Relaxed surfaces of ErZr2Fe9 (R-3m)

Miller indices refer to the conventional cell with roughly a = 5.0 Å, c = 24.2 Å. A slab's termination, or an adsorbate's site, needn't be the most stable one. Unless it was free, the lattice is the bulk crystal's, which may come from another functional.

A (0001) slab (2 Er, 18 Fe and 4 Zr atoms, net moment 39.2 μB), relaxed in r2SCAN with the first 11 atoms held:
24
Lattice="5.0242 0 0 -2.5121 4.3511 0 0 0 29.3061" pbc="T T F"
Fe 2.512 0.005 11.639
Fe 1.261 2.173 11.639
Fe 3.763 2.173 11.639
Er 0 0 13.645
Fe 2.512 1.45 13.634
Fe 0 2.901 13.656
Fe -1.251 2.178 15.651
Fe 1.251 2.178 15.651
Fe 0 4.346 15.651
Zr 0 0 17.069
Fe 2.512 1.45 17.65
Fe 0 1.434 7.683
Fe -1.27 3.634 7.683
Fe 1.27 3.634 7.683
Zr 2.512 1.45 9.01
Fe 0 2.901 9.625
Zr 0 0 10.231
Zr 0 2.901 18.209
Fe 1.257 0.725 19.654
Fe 3.768 0.725 19.654
Fe 2.512 2.9 19.654
Er 0 2.901 21.52
Fe 0 0 21.615
Fe 2.512 1.45 21.702

A (10-11) slab (6 Er, 54 Fe and 12 Zr atoms, net moment 116.8 μB), relaxed in r2SCAN:
72
Lattice="5.0242 0 0 0 16.2815 0 0 0 28.1245" pbc="T T F"
Er 0 16.174 7.802
Fe 0 5.963 8.095
Fe 2.512 14.317 8.066
Zr 2.512 4.572 8.32
Zr 0 12.816 8.269
Fe 0 8.423 9.009
Fe 2.512 0.26 9.144
Fe 1.282 2.348 9.46
Fe 3.743 2.348 9.46
Fe 1.22 10.534 9.453
Fe 3.805 10.534 9.453
Fe 0 4.416 9.799
Fe 2.512 12.605 9.792
Fe 1.258 6.532 10.083
Fe 3.766 6.532 10.083
Fe 1.24 14.685 10.135
Fe 3.784 14.685 10.135
Fe 2.512 8.647 10.327
Fe 0 0.537 10.492
Zr 2.512 4.131 11.345
Zr 0 12.289 11.325
Fe 0 2.75 11.618
Fe 2.512 10.876 11.556
Er 0 8.903 11.868
Er 2.512 0.769 11.958
Fe 2.512 6.957 12.209
Fe 0 15.084 12.273
Zr 0 5.545 12.531
Zr 2.512 13.687 12.536
Fe 2.512 9.185 13.325
Fe 0 1.052 13.384
Fe 1.258 3.135 13.741
Fe 3.766 3.135 13.741
Fe 1.262 11.273 13.701
Fe 3.762 11.273 13.701
Fe 2.512 5.233 14.062
Fe 0 13.374 14.062
Fe 1.258 7.332 14.384
Fe 3.766 7.332 14.384
Fe 1.262 15.475 14.423
Fe 3.762 15.475 14.423
Fe 0 9.414 14.74
Fe 2.512 1.281 14.8
Zr 0 4.921 15.594
Zr 2.512 13.06 15.588
Fe 2.512 3.509 15.915
Fe 0 11.664 15.851
Er 2.512 9.698 16.166
Er 0 1.563 16.256
Fe 0 7.717 16.506
Fe 2.512 15.872 16.568
Zr 2.512 6.335 16.78
Zr 0 14.459 16.8
Fe 0 9.929 17.633
Fe 2.512 1.819 17.798
Fe 1.258 3.934 18.041
Fe 3.766 3.934 18.041
Fe 1.24 12.063 17.989
Fe 3.784 12.063 17.989
Fe 0 6.051 18.326
Fe 2.512 14.143 18.333
Fe 1.282 8.118 18.664
Fe 3.743 8.118 18.664
Fe 1.22 16.214 18.671
Fe 3.805 16.214 18.671
Fe 2.512 10.206 18.98
Fe 0 2.044 19.116
Zr 2.512 5.894 19.804
Zr 0 13.932 19.855
Fe 0 4.503 20.029
Fe 2.512 12.431 20.058
Er 0 10.574 20.322

A (01-12) slab (3 Er, 27 Fe and 6 Zr atoms, net moment 58.7 μB), relaxed in r2SCAN with the first 12 atoms held:
36
Lattice="5.0242 0 0 0 8.5195 0 0 0 26.8653" pbc="T T F"
Fe 2.512 1.297 11.731
Er 0 5.557 11.731
Fe 2.512 7.441 12.419
Zr 0 0.257 12.897
Fe 1.251 2.929 13.096
Fe 3.773 2.929 13.096
Fe 2.512 5.073 13.099
Fe 0 4.559 14.455
Fe 1.261 6.703 14.457
Fe 3.763 6.703 14.457
Zr 2.512 0.856 14.656
Fe 0 2.191 15.134
Fe 0 2.734 7.757
Er 2.512 7.049 7.792
Fe 0 0.422 8.367
Zr 2.512 1.816 8.777
Fe 1.232 4.409 9.036
Fe 3.793 4.409 9.036
Fe 0 6.545 9.055
Fe 1.259 8.191 10.348
Fe 3.766 8.191 10.348
Fe 2.512 6.016 10.354
Zr 0 2.341 10.578
Fe 2.512 3.657 11.055
Er 2.512 4.063 15.831
Fe 0 8.334 15.815
Fe 0 5.956 16.529
Zr 2.512 7.289 16.95
Fe 1.276 1.451 17.177
Fe 3.749 1.451 17.177
Fe 0 3.567 17.322
Fe 2.512 3.078 18.543
Fe 1.283 5.28 18.494
Fe 3.742 5.28 18.494
Zr 0 7.944 18.675
Fe 2.512 0.544 18.98

A (02-21) slab (5 Er, 45 Fe and 10 Zr atoms, net moment 98.8 μB), relaxed in r2SCAN with the first 19 atoms held:
60
Lattice="5.0242 0 0 -2.5121 16.0865 0 0 0 25.7513" pbc="T T F"
Fe 0 1.605 11.076
Fe -1.251 9.649 11.068
Fe 1.251 9.649 11.068
Zr 2.512 3.018 11.199
Fe 2.512 7.575 11.611
Fe 2.512 11.575 11.973
Fe 2.512 15.574 12.335
Zr 0 4.045 12.748
Fe 2.512 5.458 12.87
Fe -1.251 13.5 12.879
Fe 1.251 13.5 12.879
Er 0 7.455 13.057
Fe 1.251 1.409 13.235
Fe 3.773 1.409 13.235
Fe 2.512 9.452 13.243
Zr 0 10.865 13.365
Fe 0 15.422 13.778
Fe 2.512 3.335 14.14
Fe 2.512 7.335 14.502
Fe 0 11.926 7.781
Fe 0 15.958 7.999
Zr 2.512 4.346 8.407
Fe 0 5.864 8.6
Fe -1.215 13.889 8.625
Fe 1.215 13.889 8.625
Er 2.512 7.809 8.78
Fe 1.295 1.801 8.938
Fe 3.729 1.801 8.938
Fe 0 9.835 8.95
Zr 2.512 11.307 9.011
Fe 2.512 15.84 9.344
Fe 0 3.725 9.805
Fe 0 7.716 10.22
Zr 0 12.283 10.612
Fe 1.277 5.642 10.686
Fe 3.747 5.642 10.686
Fe 2.512 13.709 10.699
Er 0 15.699 10.88
Zr 2.512 11.897 14.897
Fe 0 13.307 15.045
Fe 1.264 5.255 15.068
Fe 3.76 5.255 15.068
Er 2.512 15.297 15.224
Fe 2.512 1.202 15.429
Fe -1.277 9.27 15.422
Fe 1.277 9.27 15.422
Zr 0 2.632 15.503
Fe 0 7.198 15.893
Fe 0 11.183 16.302
Fe 0 15.144 16.78
Zr 2.512 3.629 17.06
Fe 0 5.06 17.094
Fe -1.294 13.095 17.166
Fe 1.294 13.095 17.166
Er 2.512 7.105 17.319
Fe 1.231 1.004 17.483
Fe 3.793 1.004 17.483
Fe 0 9.062 17.498
Zr 2.512 10.565 17.695
Fe 2.512 15.027 18.079

A (11-26) slab (5 Er, 45 Fe and 10 Zr atoms, net moment 98.3 μB), relaxed in r2SCAN:
60
Lattice="8.7022 0 0 2.9007 9.4557 0 0 0 25.9242" pbc="T T F"
Fe 7.259 5.025 7.755
Zr 4.296 1.596 8.427
Fe 1.484 1.999 8.738
Er 2.91 6.805 8.724
Fe 5.144 4.393 8.754
Fe 9.393 4.413 8.766
Fe 5.86 6.748 8.773
Fe 8.663 6.75 8.773
Fe 5.088 9.141 8.795
Fe 9.449 9.141 8.751
Zr 7.273 2.569 9.028
Fe 2.915 3.708 9.773
Fe 7.241 8.502 9.79
Zr 8.7 0.234 10.54
Fe 5.793 0.725 10.806
Fe 5.085 3.073 10.812
Fe 9.426 3.067 10.822
Fe 4.339 5.434 10.805
Fe 10.178 5.462 10.814
Fe 5.084 7.808 10.823
Fe 9.437 7.803 10.826
Er 7.258 5.448 10.868
Zr 2.908 1.21 11.171
Fe 7.254 2.422 11.887
Fe 2.9 7.151 11.897
Zr 7.254 8.353 12.668
Fe 0.725 1.75 12.959
Fe 5.076 1.744 12.964
Er 2.901 4.117 12.962
Fe 5.796 4.13 12.961
Fe 8.708 4.103 12.964
Fe 5.077 6.483 12.965
Fe 9.427 6.49 12.96
Fe 4.351 8.844 12.962
Zr 10.15 9.336 13.256
Fe 2.902 1.082 14.027
Fe 7.25 5.811 14.037
Zr 2.893 7.023 14.754
Fe 0.717 0.425 15.101
Fe 5.067 0.43 15.098
Fe 1.462 2.799 15.119
Fe 4.325 2.771 15.11
Er 7.246 2.786 15.056
Fe 5.077 5.166 15.102
Fe 9.418 5.16 15.112
Fe 8.711 7.508 15.118
Zr 5.804 7.999 15.384
Fe 10.163 9.187 16.134
Fe 2.886 4.525 16.151
Zr 7.23 5.664 16.896
Fe 3.614 8.548 17.13
Er 2.892 1.428 17.2
Fe 5.841 1.483 17.151
Fe 8.643 1.485 17.151
Fe 5.11 3.82 17.158
Fe 9.36 3.841 17.17
Fe 4.318 6.235 17.186
Fe 7.956 8.548 17.173
Zr 10.207 6.637 17.497
Fe 7.244 3.208 18.17

A (01-18) slab (5 Er, 45 Fe and 10 Zr atoms, net moment 98.4 μB), relaxed in r2SCAN with the first 21 atoms held:
60
Lattice="5.0242 0 0 0 14.0995 0 0 0 27.6255" pbc="T T F"
Fe 2.512 12.518 11.749
Fe 0 1.947 11.763
Fe 2.512 0.741 12.569
Fe 0 4.27 12.584
Fe 1.251 10.721 12.989
Fe 3.773 10.721 12.989
Zr 2.512 8.127 13.056
Fe 0 6.604 13.402
Er 0 13.653 13.402
Zr 2.512 5.08 13.748
Fe 1.251 2.486 13.815
Fe 3.773 2.486 13.815
Fe 0 8.938 14.221
Fe 2.512 12.466 14.235
Fe 0 11.26 15.041
Fe 2.512 0.689 15.056
Zr 0 4.547 15.529
Fe 1.261 7.14 15.461
Fe 3.763 7.14 15.461
Fe 2.512 3.023 15.874
Er 2.512 10.073 15.874
Fe 0 11.397 7.761
Zr 2.512 1.192 8.122
Fe 1.316 3.7 8.122
Fe 3.709 3.7 8.122
Fe 0 13.69 8.478
Er 0 6.786 8.572
Zr 2.512 12.213 8.834
Fe 1.224 9.625 8.901
Fe 3.8 9.625 8.901
Fe 0 1.951 9.277
Fe 2.512 5.485 9.319
Fe 0 4.324 10.04
Fe 2.512 7.848 10.08
Fe 1.271 0.203 10.496
Fe 3.753 0.203 10.496
Zr 0 11.708 10.612
Fe 2.512 10.181 10.913
Er 2.512 3.125 10.96
Fe 1.26 6.065 11.328
Fe 3.764 6.065 11.328
Zr 0 8.666 11.295
Zr 0 1.508 16.213
Fe 1.273 12.997 16.313
Fe 3.751 12.997 16.313
Fe 2.512 5.355 16.727
Fe 0 8.896 16.749
Fe 2.512 7.684 17.525
Fe 0 11.243 17.538
Fe 1.247 3.544 17.945
Fe 3.778 3.544 17.945
Zr 2.512 0.989 18.002
Er 0 6.453 18.216
Fe 0 13.592 18.322
Fe 1.315 9.497 18.681
Fe 3.709 9.497 18.681
Zr 2.512 12.013 18.698
Fe 0 1.762 19.119
Fe 2.512 5.268 19.219
Fe 0 4.137 19.856

A (10-14) slab (3 Er, 27 Fe and 6 Zr atoms, net moment 60.2 μB), relaxed in r2SCAN with the first 16 atoms held:
36
Lattice="5.0242 0 0 0 9.8907 0 0 0 25.2669" pbc="T T F"
Fe 1.261 7.685 10.579
Fe 3.763 7.685 10.579
Fe 2.512 3.159 11.168
Fe 2.512 5.646 11.164
Zr 2.512 0.221 11.511
Zr 0 2.013 12.004
Fe 0 8.966 12.348
Fe 0 6.479 12.351
Fe 1.251 4.439 12.936
Fe 3.773 4.439 12.936
Fe 2.512 2.393 13.52
Er 2.512 7.338 13.52
Fe 1.251 0.347 14.103
Fe 3.773 0.347 14.103
Fe 0 5.711 14.692
Fe 0 8.198 14.688
Fe 0 0.483 7.698
Fe 0 3.053 7.726
Zr 0 7.532 8.097
Zr 2.512 9.399 8.508
Fe 2.512 3.904 8.783
Fe 2.512 6.458 8.88
Fe 1.25 1.9 9.404
Fe 3.774 1.9 9.404
Fe 0 9.723 9.995
Er 0 4.752 10.056
Zr 0 2.785 15.002
Zr 2.512 4.584 15.617
Fe 2.512 9.007 15.797
Fe 2.512 1.613 15.903
Fe 1.258 7.009 16.402
Fe 3.766 7.009 16.402
Er 0 0.062 16.953
Fe 0 4.942 17.033
Fe 1.201 2.863 17.485
Fe 3.823 2.863 17.485

A (11-20) slab (5 Er, 45 Fe and 10 Zr atoms, net moment 97.1 μB), relaxed in r2SCAN with the first 24 atoms held:
60
Lattice="8.5195 0 0 -2.9629 8.1823 0 0 0 26.5892" pbc="T T F"
Fe 4.26 0 11.413
Fe 1.884 0.688 11.413
Fe -0.484 1.367 11.413
Zr 3.818 2.925 11.413
Er -1.481 4.091 11.413
Zr 1.738 5.257 11.413
Fe 6.04 6.815 11.413
Fe 3.672 7.494 11.413
Fe 5.892 1.365 12.674
Fe 1.146 2.726 12.664
Fe 4.41 5.456 12.664
Fe -0.335 6.817 12.674
Er 0 0 13.925
Zr 3.22 1.166 13.925
Fe 7.522 2.724 13.925
Fe 5.154 3.403 13.925
Fe 2.778 4.091 13.925
Fe 0.403 4.779 13.925
Fe -1.965 5.459 13.925
Zr 2.337 7.016 13.925
Fe 5.892 1.365 15.176
Fe 1.146 2.726 15.186
Fe 4.41 5.456 15.186
Fe -0.335 6.817 15.176
Fe 1.105 2.754 7.743
Fe 4.451 5.428 7.743
Fe 5.858 1.33 7.76
Fe -0.302 6.853 7.76
Er 0 0 8.89
Zr 3.22 1.21 8.888
Fe 7.505 2.743 8.917
Fe 5.131 3.387 8.937
Fe 2.778 4.091 8.924
Fe 0.426 4.795 8.937
Fe -1.948 5.439 8.917
Zr 2.336 6.972 8.888
Fe 5.892 1.352 10.131
Fe -0.335 6.83 10.131
Fe 1.137 2.728 10.152
Fe 4.42 5.454 10.152
Fe -0.493 1.37 16.441
Zr 3.825 2.928 16.424
Er -1.481 4.091 16.398
Zr 1.731 5.255 16.424
Fe 6.05 6.812 16.441
Fe 4.26 0 16.461
Fe 1.889 0.688 16.461
Fe 3.668 7.494 16.461
Fe 1.136 2.686 17.721
Fe 4.421 5.496 17.721
Fe 5.904 1.348 17.751
Fe -0.347 6.834 17.751
Er 0 0 18.809
Fe 2.778 4.091 18.831
Zr 3.206 1.199 18.89
Fe -1.012 2.814 18.906
Fe 5.14 3.375 18.864
Fe 0.416 4.807 18.864
Fe 6.568 5.368 18.906
Zr 2.351 6.983 18.89

A (10-17) slab (8 Er, 72 Fe and 16 Zr atoms, net moment 159.7 μB), relaxed in r2SCAN:
96
Lattice="5.0242 0 0 0 25.8645 0 0 0 26.0607" pbc="T T F"
Fe 0 7.601 7.722
Fe 2.512 10.937 7.931
Fe 0 23.934 7.96
Fe 0 14.547 8.21
Fe 2.512 1.645 8.254
Fe 1.265 5.637 8.78
Fe 3.76 5.637 8.78
Fe 1.202 18.631 8.819
Fe 3.822 18.631 8.819
Zr 2.512 8.203 8.975
Zr 0 10.143 8.984
Zr 0 21.181 9.007
Zr 2.512 23.097 9.015
Er 2.512 15.56 9.132
Er 0 2.602 9.151
Fe 1.274 12.705 9.203
Fe 3.751 12.705 9.203
Fe 1.251 25.643 9.245
Fe 3.773 25.643 9.245
Fe 0 16.753 9.834
Fe 2.512 3.819 9.852
Fe 2.512 20.349 10.03
Fe 0 7.363 10.076
Fe 2.512 10.869 10.307
Fe 0 23.817 10.341
Fe 0 14.355 10.533
Fe 2.512 1.427 10.577
Fe 2.512 17.924 10.714
Fe 0 4.948 10.763
Fe 1.258 9.05 11.437
Fe 3.766 9.05 11.437
Fe 1.25 21.983 11.437
Fe 3.774 21.983 11.437
Zr 0 0.542 11.733
Er 2.512 6.104 11.678
Zr 0 11.62 11.702
Zr 2.512 13.479 11.695
Er 0 19.046 11.676
Zr 2.512 24.556 11.736
Fe 1.259 3.156 11.922
Fe 3.765 3.156 11.922
Fe 1.255 16.1 11.885
Fe 3.769 16.1 11.885
Fe 0 7.265 12.576
Fe 2.512 20.198 12.563
Fe 2.512 10.746 12.807
Fe 0 23.675 12.837
Fe 0 14.277 13.007
Fe 2.512 1.34 13.054
Fe 2.512 17.806 13.223
Fe 0 4.871 13.254
Fe 2.512 8.352 13.484
Fe 0 21.283 13.498
Fe 1.253 12.46 14.138
Fe 3.771 12.46 14.138
Fe 1.257 25.382 14.175
Fe 3.767 25.382 14.175
Zr 2.512 15.074 14.327
Zr 0 16.925 14.324
Zr 0 2.138 14.366
Zr 2.512 3.997 14.359
Er 0 9.513 14.382
Er 2.512 22.435 14.385
Fe 1.254 6.567 14.624
Fe 3.77 6.567 14.624
Fe 1.262 19.498 14.624
Fe 3.762 19.498 14.624
Fe 2.512 10.669 15.298
Fe 0 23.557 15.347
Fe 2.512 1.262 15.528
Fe 0 14.19 15.484
Fe 2.512 17.664 15.72
Fe 0 4.747 15.754
Fe 2.512 8.253 15.984
Fe 0 21.132 16.031
Fe 0 11.798 16.209
Fe 2.512 24.728 16.227
Fe 1.261 15.839 16.816
Fe 3.763 15.839 16.816
Er 0 0.057 16.929
Fe 1.238 2.912 16.858
Fe 3.786 2.912 16.858
Er 2.512 13.015 16.909
Zr 0 18.384 17.046
Zr 2.512 5.474 17.076
Zr 0 7.414 17.085
Zr 2.512 20.301 17.054
Fe 1.31 22.85 17.241
Fe 3.714 22.85 17.241
Fe 1.248 9.98 17.281
Fe 3.777 9.98 17.281
Fe 0 13.972 17.806
Fe 2.512 1.069 17.851
Fe 0 4.68 18.13
Fe 2.512 17.547 18.101
Fe 2.512 8.016 18.339

A (01-15) slab (4 Er, 36 Fe and 8 Zr atoms, net moment 78.5 μB), relaxed in r2SCAN with the first 18 atoms held:
48
Lattice="5.0242 0 0 2.5121 10.8054 0 0 0 27.9139" pbc="T T F"
Zr 2.512 2.427 11.793
Fe 2.512 6.92 11.948
Fe 2.512 9.369 12.216
Fe 5.024 1.022 12.478
Fe 5.024 3.482 12.741
Fe 5.024 5.93 13.009
Zr 5.024 10.424 13.164
Fe 3.763 7.914 13.823
Fe 6.285 7.914 13.823
Er 2.512 4.965 14.091
Fe 1.261 2.016 14.36
Fe 3.763 2.016 14.36
Zr 2.512 10.312 15.019
Fe 5.024 4 15.174
Fe 5.024 6.448 15.441
Fe 5.024 8.908 15.704
Fe 2.512 0.562 15.967
Fe 2.512 3.01 16.234
Er 5.024 0.034 7.841
Fe 3.827 7.805 8.001
Fe 6.221 7.805 8.001
Zr 5.024 5.361 8.554
Fe 5.024 9.788 8.776
Fe 2.512 1.458 9.02
Fe 2.512 3.913 9.25
Fe 2.512 6.351 9.517
Fe 2.512 8.817 9.75
Zr 5.024 2.566 9.987
Fe 1.257 0.026 10.591
Fe 3.767 0.026 10.591
Er 5.024 7.875 10.898
Fe 1.242 4.94 11.109
Fe 3.782 4.94 11.109
Zr 2.512 7.511 16.372
Fe 1.239 4.995 17.057
Fe 3.786 4.995 17.057
Er 5.024 2.036 17.294
Fe 3.743 9.895 17.596
Fe 6.305 9.895 17.596
Zr 5.024 7.438 18.233
Fe 2.512 1.008 18.502
Fe 2.512 3.536 18.627
Fe 2.512 6.029 18.864
Fe 2.512 8.402 19.149
Fe 5.024 0.129 19.451
Zr 5.024 4.611 19.587
Fe 1.182 2.176 20.133
Fe 3.843 2.176 20.133
